Relaxed structures: amorphous Al0.8Ba0.2O0.85N0.37 on GaN

The learned potential PET-MAD made the insulator by melting and quenching. DFT then relaxed each cell, the stacks only partly.

A periodic stack with two interfaces, and hydrogen caps where the channel is cut (Al48Ba12Ga120H18N144O57), relaxed in r2SCAN:
399
Lattice="9.5674 5.5237 0 -9.5674 5.5237 0 0 0 49.7622" pbc="T T T"
Ga 1.617 2.759 -0.001
Ga -0.036 5.487 0.008
Ga -1.624 2.609 0.087
Ga 6.316 5.438 0.054
Ga -1.402 8.306 0.136
Ga 1.439 8.284 0.088
Ga -0.008 11.021 0.073
N -6.371 7.286 0.503
N 3.136 7.39 0.525
N -1.669 4.52 0.595
N 4.689 4.549 0.596
N -4.845 4.575 0.571
N 1.591 4.585 0.622
N -3.103 7.37 0.575
N 0.029 1.832 0.674
N 7.954 4.605 0.686
N 6.322 7.302 0.679
N 0.005 7.218 0.823
N 1.529 10.094 0.759
Ga -4.798 4.595 2.547
Ga -6.372 7.35 2.521
Ga 3.186 7.368 2.54
Ga 0.008 1.844 2.616
Ga -7.974 4.605 2.644
Ga -1.605 4.597 2.571
Ga 1.597 4.606 2.577
Ga 4.761 4.591 2.555
Ga 7.97 4.61 2.626
Ga -3.181 7.367 2.56
Ga 6.365 7.361 2.604
Ga 0.003 7.346 2.693
N 0 0 3.237
N -4.784 2.762 3.237
N -1.595 2.762 3.237
N 1.595 2.762 3.237
N 4.784 2.762 3.237
N -6.378 5.524 3.237
N -3.189 5.524 3.237
N 0 5.524 3.237
N 3.189 5.524 3.237
N 6.378 5.524 3.237
N -1.595 8.286 3.237
N 1.595 8.286 3.237
Ga 0 0 5.194
Ga -4.784 2.762 5.194
Ga -1.595 2.762 5.194
Ga 1.595 2.762 5.194
Ga 4.784 2.762 5.194
Ga -6.378 5.524 5.194
Ga -3.189 5.524 5.194
Ga 0 5.524 5.194
Ga 3.189 5.524 5.194
Ga 6.378 5.524 5.194
Ga -1.595 8.286 5.194
Ga 1.595 8.286 5.194
N -3.189 1.841 5.835
N 0 1.841 5.835
N 3.189 1.841 5.835
N -7.973 4.603 5.835
N -4.784 4.603 5.835
N -1.595 4.603 5.835
N 1.595 4.603 5.835
N 4.784 4.603 5.835
N 7.973 4.603 5.835
N -3.189 7.365 5.835
N 0 7.365 5.835
N 3.189 7.365 5.835
Ga -3.189 1.841 7.792
Ga 0 1.841 7.792
Ga 3.189 1.841 7.792
Ga -7.973 4.603 7.792
Ga -4.784 4.603 7.792
Ga -1.595 4.603 7.792
Ga 1.595 4.603 7.792
Ga 4.784 4.603 7.792
Ga 7.973 4.603 7.792
Ga -3.189 7.365 7.792
Ga 0 7.365 7.792
Ga 3.189 7.365 7.792
N 0 0 8.432
N -4.784 2.762 8.432
N -1.595 2.762 8.432
N 1.595 2.762 8.432
N 4.784 2.762 8.432
N -6.378 5.524 8.432
N -3.189 5.524 8.432
N 0 5.524 8.432
N 3.189 5.524 8.432
N 6.378 5.524 8.432
N -1.595 8.286 8.432
N 1.595 8.286 8.432
Ga 0 0 10.389
Ga -4.784 2.762 10.389
Ga -1.595 2.762 10.389
Ga 1.595 2.762 10.389
Ga 4.784 2.762 10.389
Ga -6.378 5.524 10.389
Ga -3.189 5.524 10.389
Ga 0 5.524 10.389
Ga 3.189 5.524 10.389
Ga 6.378 5.524 10.389
Ga -1.595 8.286 10.389
Ga 1.595 8.286 10.389
N -3.189 1.841 11.029
N 0 1.841 11.029
N 3.189 1.841 11.029
N -7.973 4.603 11.029
N -4.784 4.603 11.029
N -1.595 4.603 11.029
N 1.595 4.603 11.029
N 4.784 4.603 11.029
N 7.973 4.603 11.029
N -3.189 7.365 11.029
N 0 7.365 11.029
N 3.189 7.365 11.029
H -3.189 1.841 12.049
H 0 1.841 12.049
H 3.189 1.841 12.049
H -7.973 4.603 12.049
H -1.595 4.603 12.049
H 4.784 4.603 12.049
H -3.189 7.365 12.049
H 0 7.365 12.049
H 3.189 7.365 12.049
H -3.189 1.841 16.009
H 0 1.841 16.009
H 3.189 1.841 16.009
H -7.973 4.603 16.009
H -1.595 4.603 16.009
H 4.784 4.603 16.009
H -3.189 7.365 16.009
H 0 7.365 16.009
H 3.189 7.365 16.009
N -3.189 1.841 17.029
N 0 1.841 17.029
N 3.189 1.841 17.029
N -7.973 4.603 17.029
N -4.784 4.603 17.029
N -1.595 4.603 17.029
N 1.595 4.603 17.029
N 4.784 4.603 17.029
N 7.973 4.603 17.029
N -3.189 7.365 17.029
N 0 7.365 17.029
N 3.189 7.365 17.029
Ga 0 0 17.669
Ga -4.784 2.762 17.669
Ga -1.595 2.762 17.669
Ga 1.595 2.762 17.669
Ga 4.784 2.762 17.669
Ga -6.378 5.524 17.669
Ga -3.189 5.524 17.669
Ga 0 5.524 17.669
Ga 3.189 5.524 17.669
Ga 6.378 5.524 17.669
Ga -1.595 8.286 17.669
Ga 1.595 8.286 17.669
N 0 0 19.626
N -4.784 2.762 19.626
N -1.595 2.762 19.626
N 1.595 2.762 19.626
N 4.784 2.762 19.626
N -6.378 5.524 19.626
N -3.189 5.524 19.626
N 0 5.524 19.626
N 3.189 5.524 19.626
N 6.378 5.524 19.626
N -1.595 8.286 19.626
N 1.595 8.286 19.626
Ga -3.189 1.841 20.266
Ga 0 1.841 20.266
Ga 3.189 1.841 20.266
Ga -7.973 4.603 20.266
Ga -4.784 4.603 20.266
Ga -1.595 4.603 20.266
Ga 1.595 4.603 20.266
Ga 4.784 4.603 20.266
Ga 7.973 4.603 20.266
Ga -3.189 7.365 20.266
Ga 0 7.365 20.266
Ga 3.189 7.365 20.266
N -3.189 1.841 22.223
N 0 1.841 22.223
N 3.189 1.841 22.223
N -7.973 4.603 22.223
N -4.784 4.603 22.223
N -1.595 4.603 22.223
N 1.595 4.603 22.223
N 4.784 4.603 22.223
N 7.973 4.603 22.223
N -3.189 7.365 22.223
N 0 7.365 22.223
N 3.189 7.365 22.223
Ga 0 0 22.863
Ga -4.784 2.762 22.863
Ga -1.595 2.762 22.863
Ga 1.595 2.762 22.863
Ga 4.784 2.762 22.863
Ga -6.378 5.524 22.863
Ga -3.189 5.524 22.863
Ga 0 5.524 22.863
Ga 3.189 5.524 22.863
Ga 6.378 5.524 22.863
Ga -1.595 8.286 22.863
Ga 1.595 8.286 22.863
N 0 0 24.82
N -4.784 2.762 24.82
N -1.595 2.762 24.82
N 1.595 2.762 24.82
N 4.784 2.762 24.82
N -6.378 5.524 24.82
N -3.189 5.524 24.82
N 0 5.524 24.82
N 3.189 5.524 24.82
N 6.378 5.524 24.82
N -1.595 8.286 24.82
N 1.595 8.286 24.82
Ga -3.188 1.845 25.427
Ga -4.79 4.609 25.447
Ga -1.581 4.607 25.429
Ga 0.012 1.839 25.48
Ga 3.195 1.851 25.467
Ga -7.969 4.607 25.485
Ga 1.596 4.604 25.456
Ga 4.781 4.603 25.498
Ga 7.993 4.615 25.502
Ga -3.185 7.389 25.475
Ga -0.007 7.372 25.499
Ga 3.174 7.36 25.451
N -3.19 1.896 27.367
N 0.028 1.885 27.421
N 3.233 1.88 27.391
N -7.92 4.633 27.433
N -4.758 4.624 27.414
N -1.546 4.636 27.37
N 1.613 4.645 27.374
N -3.16 7.431 27.43
N 3.159 7.368 27.38
N 4.807 4.636 27.515
N 8.041 4.693 27.471
N -0.026 7.401 27.478
Ga -1.567 2.791 27.948
Ga -3.133 5.56 27.909
Ga 4.739 8.292 27.935
Ga 0.051 5.543 28.046
Ga -6.338 5.576 28.048
Ga 6.428 5.615 28.023
Ga 1.633 2.823 28.116
Ga 4.788 2.776 28.126
Ga 3.164 5.542 28.084
Ga 1.581 8.328 28.098
Ga 0.113 0.078 28.191
Ga -1.575 8.378 28.172
O -1.952 2.97 29.794
O -3.001 5.568 29.787
O 4.616 7.941 29.788
N 1.901 2.912 29.924
O -0.004 5.196 29.917
O -8.925 5.823 29.932
O 6.431 5.827 29.929
O -6.028 5.941 29.882
O 1.655 8.203 29.904
O 2.847 5.682 29.952
O -4.333 8.194 30.045
O -1.664 8.765 29.991
Al -3.356 2.107 30.502
Al -1.626 4.601 30.495
Al -4.416 6.382 30.534
Al 3.052 7.388 30.533
Al 2.008 1.248 30.615
Al 6.428 4.029 30.573
Al 1.673 4.483 30.742
O -3.432 2.959 32.017
Ba -0.131 7.354 32.001
O -1.465 5.028 32.131
O 6.38 4.428 32.214
Ba 8.969 5.437 32.211
O -4.342 5.909 32.183
O 2.961 7.393 32.23
N 2.058 1.247 32.468
N 1.645 4.39 32.583
Al -3.846 4.429 33.052
Ba 4.586 2.782 33.221
Al 1.2 2.711 33.277
Al -6.838 5.348 33.44
N -0.567 2.518 33.746
Al -1.021 4.352 33.699
N 1.389 9.583 33.749
Ba 5.436 6.643 33.761
Al 2.69 8.203 33.769
N -5.453 3.942 33.923
Al 1.702 5.188 34.25
O -2.433 7.92 34.448
N -2.678 4.776 34.547
O 7.976 5.277 34.684
N -0.094 5.817 34.66
O 5.165 4.519 34.839
O -6.157 6.282 34.925
N 2.539 6.736 34.942
Al -0.929 1.335 35.123
Al 6.833 3.994 35.182
Al -1.833 6.441 35.154
N 1.81 3.483 35.38
Al 0.946 9.903 35.515
Al -5.465 4.686 35.605
O 0.696 0.702 35.812
Al 2.281 1.75 35.968
Al 0.955 6.95 35.965
O -2.293 2.023 36.065
Al -2.599 3.762 36.081
O 0.216 8.52 36.243
O -6.975 4.313 36.532
Al 0.669 4.079 36.829
O -4.208 4.194 36.811
O 6.516 3.908 36.899
O -1.164 4.255 37.002
Ba 4.074 5.197 37.01
O -1.902 6.752 36.981
N 0.974 5.857 37.52
N -6.445 6.985 37.612
Al -2.397 8.211 37.894
Al -6.934 5.206 38.023
Al -0.899 5.696 38.051
O 0.625 2.892 38.154
O 4.76 7.535 38.503
Al -4.402 3.729 38.57
Ba -1.723 1.505 38.697
Al 1.835 1.965 38.886
O -8.399 5.671 38.902
O -1.529 9.308 39.033
O -5.533 5.043 39.143
Al -5.19 7.035 39.076
Al 1.167 6.716 39.285
N -3.456 7.554 39.327
O -2.855 3.869 39.351
O 1.337 8.495 39.538
Al 0.117 9.778 39.569
N -0.592 6.234 39.771
O 2.744 6.002 40.038
N 3.096 2.557 40.113
Al 4.505 6.842 40.109
N 5.259 5.072 40.302
Al -3.018 9.234 40.289
Al 3.542 4.408 40.596
Al -2.143 6.733 40.579
N -0.471 10.661 41.016
Al -3.011 3.636 41.113
N 4.95 8.179 41.34
O -1.646 2.526 41.59
Ba -6.755 4.28 41.693
O -2.869 5.46 41.717
N -2.385 8.283 41.819
Al -0.513 1.183 41.986
Al 2.901 2.332 42.024
O 3.058 4.127 42.284
Al -0.926 9.494 42.416
O -5.282 6.886 42.492
N 1.179 1.91 42.591
Al -3.527 6.93 42.823
Ba 0.664 4.707 42.982
Ba 5.639 6.376 43.158
O 0.338 8.506 43.205
N 8.658 5.636 43.521
Al 0.914 0.851 44.035
O -7.599 5.019 44.342
O -3.139 6.874 44.502
Al 0.904 9.134 44.723
O 4.008 6.708 45.127
Al 8.373 5.777 45.285
O 1.591 5.185 45.546
O 0.163 1.499 45.574
O 6.837 6.458 45.676
O -0.4 9.814 45.888
Al 2.51 6.72 45.974
Ba -5.395 4.255 46.069
N 1.716 8.321 46.131
Ba 4.707 4.334 46.183
Ba -1.98 7.437 46.545
Al 1.301 4.719 47.224
Al 0.115 1.839 47.302
Al 6.483 7.049 47.303
Al 0.927 9.638 47.301
N -1.554 2.542 47.845
O 1.389 2.983 47.819
Al -1.679 4.354 47.837
O 2.78 5.588 47.781
O -4.409 8.14 47.819
O 5.121 8.051 47.819
O -3.144 5.25 47.869
N -0.244 5.399 47.868
O 0.236 0.243 48.008
O -6.962 4.664 47.992
O 6.312 5.468 48.014
O 0.04 8.651 48.507
Ga -4.737 8.235 49.577
Ga 4.783 8.255 49.625
Ga -6.508 5.384 49.651
Ga -3.28 5.529 49.736
Ga 3.142 5.546 49.659

A periodic stack with two interfaces, and hydrogen caps where the channel is cut (Al48Ba12Ga120H18N144O57), relaxed in r2SCAN:
399
Lattice="9.5674 5.5237 0 -9.5674 5.5237 0 0 0 49.287" pbc="T T T"
Ga 1.562 8.182 0.049
Ga 3.152 5.489 0.076
Ga 6.397 5.525 0.075
Ga 4.775 8.218 0.084
Ga -6.441 5.495 0.205
Ga -3.165 5.544 0.27
N 1.537 4.487 0.472
N -4.795 4.595 0.583
N -1.599 4.595 0.627
N -6.38 7.342 0.609
N -3.193 7.394 0.592
N -1.534 10.146 0.561
N -3.178 1.848 0.674
N -0.095 1.873 0.734
N 4.792 4.587 0.686
N -0.068 7.307 0.685
N 3.209 7.327 0.746
N 1.571 10.074 0.655
Ga 1.572 4.583 2.517
Ga -1.577 10.129 2.547
Ga -3.175 1.842 2.603
Ga -0.015 1.848 2.619
Ga 3.186 1.86 2.602
Ga -4.788 4.592 2.642
Ga -1.569 4.588 2.593
Ga 4.785 4.608 2.609
Ga -3.182 7.394 2.592
Ga -0.016 7.35 2.584
Ga 3.187 7.358 2.64
Ga 1.572 10.11 2.616
N 0 0 3.237
N -4.784 2.762 3.237
N -1.595 2.762 3.237
N 1.595 2.762 3.237
N 4.784 2.762 3.237
N -6.378 5.524 3.237
N -3.189 5.524 3.237
N 0 5.524 3.237
N 3.189 5.524 3.237
N 6.378 5.524 3.237
N -1.595 8.286 3.237
N 1.595 8.286 3.237
Ga 0 0 5.194
Ga -4.784 2.762 5.194
Ga -1.595 2.762 5.194
Ga 1.595 2.762 5.194
Ga 4.784 2.762 5.194
Ga -6.378 5.524 5.194
Ga -3.189 5.524 5.194
Ga 0 5.524 5.194
Ga 3.189 5.524 5.194
Ga 6.378 5.524 5.194
Ga -1.595 8.286 5.194
Ga 1.595 8.286 5.194
N -3.189 1.841 5.835
N 0 1.841 5.835
N 3.189 1.841 5.835
N -7.973 4.603 5.835
N -4.784 4.603 5.835
N -1.595 4.603 5.835
N 1.595 4.603 5.835
N 4.784 4.603 5.835
N 7.973 4.603 5.835
N -3.189 7.365 5.835
N 0 7.365 5.835
N 3.189 7.365 5.835
Ga -3.189 1.841 7.791
Ga 0 1.841 7.791
Ga 3.189 1.841 7.791
Ga -7.973 4.603 7.791
Ga -4.784 4.603 7.791
Ga -1.595 4.603 7.791
Ga 1.595 4.603 7.791
Ga 4.784 4.603 7.791
Ga 7.973 4.603 7.791
Ga -3.189 7.365 7.791
Ga 0 7.365 7.791
Ga 3.189 7.365 7.791
N 0 0 8.432
N -4.784 2.762 8.432
N -1.595 2.762 8.432
N 1.595 2.762 8.432
N 4.784 2.762 8.432
N -6.378 5.524 8.432
N -3.189 5.524 8.432
N 0 5.524 8.432
N 3.189 5.524 8.432
N 6.378 5.524 8.432
N -1.595 8.286 8.432
N 1.595 8.286 8.432
Ga 0 0 10.389
Ga -4.784 2.762 10.389
Ga -1.595 2.762 10.389
Ga 1.595 2.762 10.389
Ga 4.784 2.762 10.389
Ga -6.378 5.524 10.389
Ga -3.189 5.524 10.389
Ga 0 5.524 10.389
Ga 3.189 5.524 10.389
Ga 6.378 5.524 10.389
Ga -1.595 8.286 10.389
Ga 1.595 8.286 10.389
N -3.189 1.841 11.029
N 0 1.841 11.029
N 3.189 1.841 11.029
N -7.973 4.603 11.029
N -4.784 4.603 11.029
N -1.595 4.603 11.029
N 1.595 4.603 11.029
N 4.784 4.603 11.029
N 7.973 4.603 11.029
N -3.189 7.365 11.029
N 0 7.365 11.029
N 3.189 7.365 11.029
H -3.189 1.841 12.049
H 0 1.841 12.049
H 3.189 1.841 12.049
H -7.973 4.603 12.049
H -1.595 4.603 12.049
H 4.784 4.603 12.049
H -3.189 7.365 12.049
H 0 7.365 12.049
H 3.189 7.365 12.049
H -3.189 1.841 16.009
H 0 1.841 16.009
H 3.189 1.841 16.009
H -7.973 4.603 16.009
H -1.595 4.603 16.009
H 4.784 4.603 16.009
H -3.189 7.365 16.009
H 0 7.365 16.009
H 3.189 7.365 16.009
N -3.189 1.841 17.029
N 0 1.841 17.029
N 3.189 1.841 17.029
N -7.973 4.603 17.029
N -4.784 4.603 17.029
N -1.595 4.603 17.029
N 1.595 4.603 17.029
N 4.784 4.603 17.029
N 7.973 4.603 17.029
N -3.189 7.365 17.029
N 0 7.365 17.029
N 3.189 7.365 17.029
Ga 0 0 17.669
Ga -4.784 2.762 17.669
Ga -1.595 2.762 17.669
Ga 1.595 2.762 17.669
Ga 4.784 2.762 17.669
Ga -6.378 5.524 17.669
Ga -3.189 5.524 17.669
Ga 0 5.524 17.669
Ga 3.189 5.524 17.669
Ga 6.378 5.524 17.669
Ga -1.595 8.286 17.669
Ga 1.595 8.286 17.669
N 0 0 19.626
N -4.784 2.762 19.626
N -1.595 2.762 19.626
N 1.595 2.762 19.626
N 4.784 2.762 19.626
N -6.378 5.524 19.626
N -3.189 5.524 19.626
N 0 5.524 19.626
N 3.189 5.524 19.626
N 6.378 5.524 19.626
N -1.595 8.286 19.626
N 1.595 8.286 19.626
Ga -3.189 1.841 20.266
Ga 0 1.841 20.266
Ga 3.189 1.841 20.266
Ga -7.973 4.603 20.266
Ga -4.784 4.603 20.266
Ga -1.595 4.603 20.266
Ga 1.595 4.603 20.266
Ga 4.784 4.603 20.266
Ga 7.973 4.603 20.266
Ga -3.189 7.365 20.266
Ga 0 7.365 20.266
Ga 3.189 7.365 20.266
N -3.189 1.841 22.223
N 0 1.841 22.223
N 3.189 1.841 22.223
N -7.973 4.603 22.223
N -4.784 4.603 22.223
N -1.595 4.603 22.223
N 1.595 4.603 22.223
N 4.784 4.603 22.223
N 7.973 4.603 22.223
N -3.189 7.365 22.223
N 0 7.365 22.223
N 3.189 7.365 22.223
Ga 0 0 22.863
Ga -4.784 2.762 22.863
Ga -1.595 2.762 22.863
Ga 1.595 2.762 22.863
Ga 4.784 2.762 22.863
Ga -6.378 5.524 22.863
Ga -3.189 5.524 22.863
Ga 0 5.524 22.863
Ga 3.189 5.524 22.863
Ga 6.378 5.524 22.863
Ga -1.595 8.286 22.863
Ga 1.595 8.286 22.863
N 0 0 24.82
N -4.784 2.762 24.82
N -1.595 2.762 24.82
N 1.595 2.762 24.82
N 4.784 2.762 24.82
N -6.378 5.524 24.82
N -3.189 5.524 24.82
N 0 5.524 24.82
N 3.189 5.524 24.82
N 6.378 5.524 24.82
N -1.595 8.286 24.82
N 1.595 8.286 24.82
Ga -3.183 1.87 25.412
Ga 4.758 4.599 25.43
Ga -3.184 7.37 25.438
Ga 3.175 7.366 25.45
Ga -1.558 10.121 25.423
Ga 0.01 1.847 25.517
Ga -4.784 4.609 25.456
Ga -1.604 4.617 25.455
Ga 1.595 4.584 25.467
Ga -6.384 7.349 25.507
Ga 0.007 7.379 25.452
Ga 1.594 10.124 25.513
N 3.167 7.366 27.346
N -3.139 1.868 27.391
N 1.594 4.544 27.419
N -4.761 4.594 27.389
N 4.767 4.639 27.44
N -1.625 4.67 27.402
N 8.035 4.65 27.386
N -3.181 7.431 27.352
N -0.009 7.406 27.378
N 0.017 1.89 27.503
N -7.988 4.618 27.478
N -6.354 7.312 27.508
Ga 6.416 5.533 27.657
Ga 0.024 5.561 27.907
Ga -3.249 5.616 28.044
Ga -4.756 8.297 28.018
Ga -1.578 8.331 28.044
Ga 4.775 8.26 27.986
Ga -1.584 2.838 28.058
Ga -6.357 5.409 28.138
Ga 3.127 5.574 28.074
Ga 0.018 0.041 28.206
Ga 1.64 2.729 28.211
Ga 1.577 8.279 28.159
O 4.731 7.941 29.747
O -0.043 5.656 29.788
O -1.805 8.619 29.82
O -1.724 3.337 29.857
O 2.845 5.381 29.87
O -4.647 8.354 29.887
O -0.037 0.228 30.009
O -6.068 4.818 29.951
N -3.22 5.935 29.961
N 1.67 8.046 29.99
O 1.937 2.366 30.112
Al -1.608 5.089 30.309
Al 1.486 6.309 30.565
Al 3.311 8.564 30.611
Al -3.048 7.739 30.651
Al 3.493 2.733 30.976
Al -4.827 5.542 30.966
Al 0.825 1.243 31.149
Ba 5.203 5.818 31.084
Al -1.732 2.941 31.601
O -5.726 6.768 31.869
O -1.544 4.704 32.032
Ba -0.049 8.994 31.999
O -0.246 2.273 32.068
O 3.844 3.977 32.08
O -3.091 2.18 32.295
O 1.234 6.381 32.293
N 3.64 7.987 32.324
O -4.151 4.744 32.361
N -2.701 7.593 32.406
O -8.094 5.852 32.483
Al -2.76 5.807 32.796
Al -4.423 3.14 33.148
Al 2.522 7.001 33.354
Al -6.717 6.342 33.49
Al 4.04 3.837 33.799
Ba 0.652 4.17 33.884
O 3.177 5.396 34.114
O 3.001 2.466 34.235
Ba -1.768 1.137 34.335
Al -2.499 7.892 34.373
O 5.661 3.95 34.518
O -2.685 6.011 34.49
O -0.773 8.343 34.483
O -6.42 5.18 34.737
N -3.912 3.176 34.881
N 2.131 7.644 35.075
N -1.25 3.655 35.359
Al -2.794 4.549 35.484
Al 3.025 6.145 35.718
Al 2.728 9.349 35.788
Al 0.329 7.999 35.894
O 0.265 1.502 35.978
O -2.933 7.96 36.147
Al 6.202 4.156 36.338
O 4.653 6.297 36.306
N 7.744 5.136 36.465
Al 5.41 7.862 36.481
N 1.121 9.564 36.702
Al -0.006 10.951 36.682
O 2.142 5.116 36.803
Al -0.852 2.773 36.875
Ba 2.686 2.27 37.005
N -0.405 6.661 37.032
O -5.502 3.473 37.13
O -3.236 5.285 37.109
Al -2.226 6.845 37.291
N -2.691 2.123 37.708
Al 0.635 5.313 37.763
O 5.324 4.071 37.931
Al -4.659 4.772 38.137
Al 7.595 5.974 38.072
N 0.09 3.62 38.158
O -0.148 0.84 38.463
O -5.876 5.941 38.585
Ba 3.64 6.245 38.791
O -2.783 7.347 38.91
O 7.72 4.65 39.213
Al -3.2 9.002 39.231
Ba 1.693 9.9 39.284
Al 0.055 2.408 39.545
O -4.036 3.906 39.548
O 1.151 5.778 39.545
Al -3.125 2.407 39.555
Ba -1.64 5.221 40.023
O 5.723 6.426 40.159
O -1.569 2.538 40.371
O 2.595 7.84 40.779
N 1.263 2.678 40.893
O 3.496 4.538 40.852
Al 0.967 7.016 40.91
N -0.35 8.371 40.931
Al -1.429 9.963 40.88
Ba -5.561 7.312 41.017
Al 1.677 4.457 41.068
N 6.349 3.754 41.234
Al 5.03 5.319 41.423
O -2.887 6.275 41.953
Al -2.133 7.85 42.002
N 0.594 5.652 42.149
O -0.561 10.71 42.22
Al 3.596 8.075 42.286
Al 0.222 9.102 42.627
N 4.467 6.5 42.684
Ba -0.714 2.318 42.903
O -4.846 3.875 43.016
N 2.057 9.018 43.22
Al -3.58 5.412 43.383
N -1.081 8.02 43.495
Al -0.484 6.205 43.649
N -5.19 6.406 43.556
Al -6.162 4.854 43.854
N -1.886 5.059 44.386
Al 4.705 6.402 44.422
Al 1.703 8.007 44.722
Ba 3.231 2.424 45.146
O 0.597 6.63 45.092
O 6.201 7.035 45.109
Ba -2.007 9.783 45.09
O 4.756 4.744 45.181
O 3.307 7.329 45.241
O -0.17 0.637 45.329
O -6.818 5.283 45.47
O 0.337 3.368 45.615
O 0.635 9.079 45.753
Al -1.023 4.484 45.945
Al -8.422 5.212 46.066
Al -0.189 1.955 46.493
Al 0.056 7.402 46.678
Al 6.33 7.375 46.768
Al 4.857 4.659 46.897
Al 3.225 7.213 46.977
N -1.712 2.756 47.279
O -0.576 5.649 47.309
O 4.736 3.012 47.439
O -1.352 8.292 47.361
O 3.496 5.544 47.543
O 6.268 5.634 47.49
O 4.779 8.007 47.517
N 1.624 7.578 47.638
N 0.993 0.98 47.689
Ga -0.032 5.54 49.099
Ga 0.071 0.102 49.214
Ga 1.501 2.512 49.175
Ga -1.622 2.776 49.188
Ga 4.773 2.777 49.243
Ga -1.547 8.293 49.154
